Relaxed crystal structures

Pb2CrO5 (C2/m), relaxed in PBE:
{"group": "C2/m", "cell": {"a": 14.137, "b": 5.824, "c": 7.3, "beta": 113.35}, "sites": [["Pb", "4i", 0.0184, 0, 0.2607], ["Pb", "4i", 0.3589, 0, 0.8973], ["Cr", "4i", 0.3263, 0, 0.3422], ["O", "4g", 0, 0.2483, 0], ["O", "4i", 0.2009, 0, 0.2903], ["O", "4i", 0.3937, 0, 0.5883], ["O", "8j", 0.1462, 0.2707, 0.7613]]}

PbTa2O6 (P-31m), relaxed in PBE:
{"group": "P-31m", "cell": {"a": 5.367, "c": 5.404}, "sites": [["Pb", "1a", 0, 0, 0], ["Ta", "2d", "1/3", "2/3", 0.5], ["O", "6k", 0.3832, 0, 0.2957]]}

PbAl2O4 (Ama2), relaxed in PBE:
{"group": "Ama2", "cell": {"a": 8.658, "b": 9.157, "c": 5.17}, "sites": [["Pb", "4b", 0.25, 0.9764, 0.6], ["Al", "8c", 0.0559, 0.161, 1.0714], ["O", "4a", 0, 0, 0.2314], ["O", "4b", 0.25, 0.145, 0.9586], ["O", "8c", 0.0559, 0.3129, 0.2856]]}

PbHf2O5 (Amm2), relaxed in PBE:
{"group": "Amm2", "cell": {"a": 4.106, "b": 13.612, "c": 4.145}, "sites": [["Pb", "2b", 0.5, 0, 0.58], ["Hf", "4d", 0, 0.1569, -0.0216], ["O", "2a", 0, 0, 0.9012], ["O", "4d", 0, 0.1859, 0.4693], ["O", "4e", 0.5, 0.1349, 0.9569]]}

Pb2Hf5O12 (C2), relaxed in PBE:
{"group": "C2", "cell": {"a": 5.74, "b": 5.724, "c": 17.535, "beta": 97.54}, "sites": [["Pb", "4c", 0.2264, 0.05, 0.428], ["Hf", "2a", 0, 0.0067, 0], ["Hf", "4c", 0.8111, 0.2574, 0.1513], ["Hf", "4c", 0.125, 0.5078, 0.3024], ["O", "4c", 0.7615, 0.2567, 0.0286], ["O", "4c", 0.0496, 0.0071, 0.1229], ["O", "4c", 0.0724, 0.5068, 0.1792], ["O", "4c", 0.8611, 0.2569, 0.2757], ["O", "4c", 0.3782, 0.2538, 0.3231], ["O", "4c", 0.1315, 0.4705, 0.4261]]}
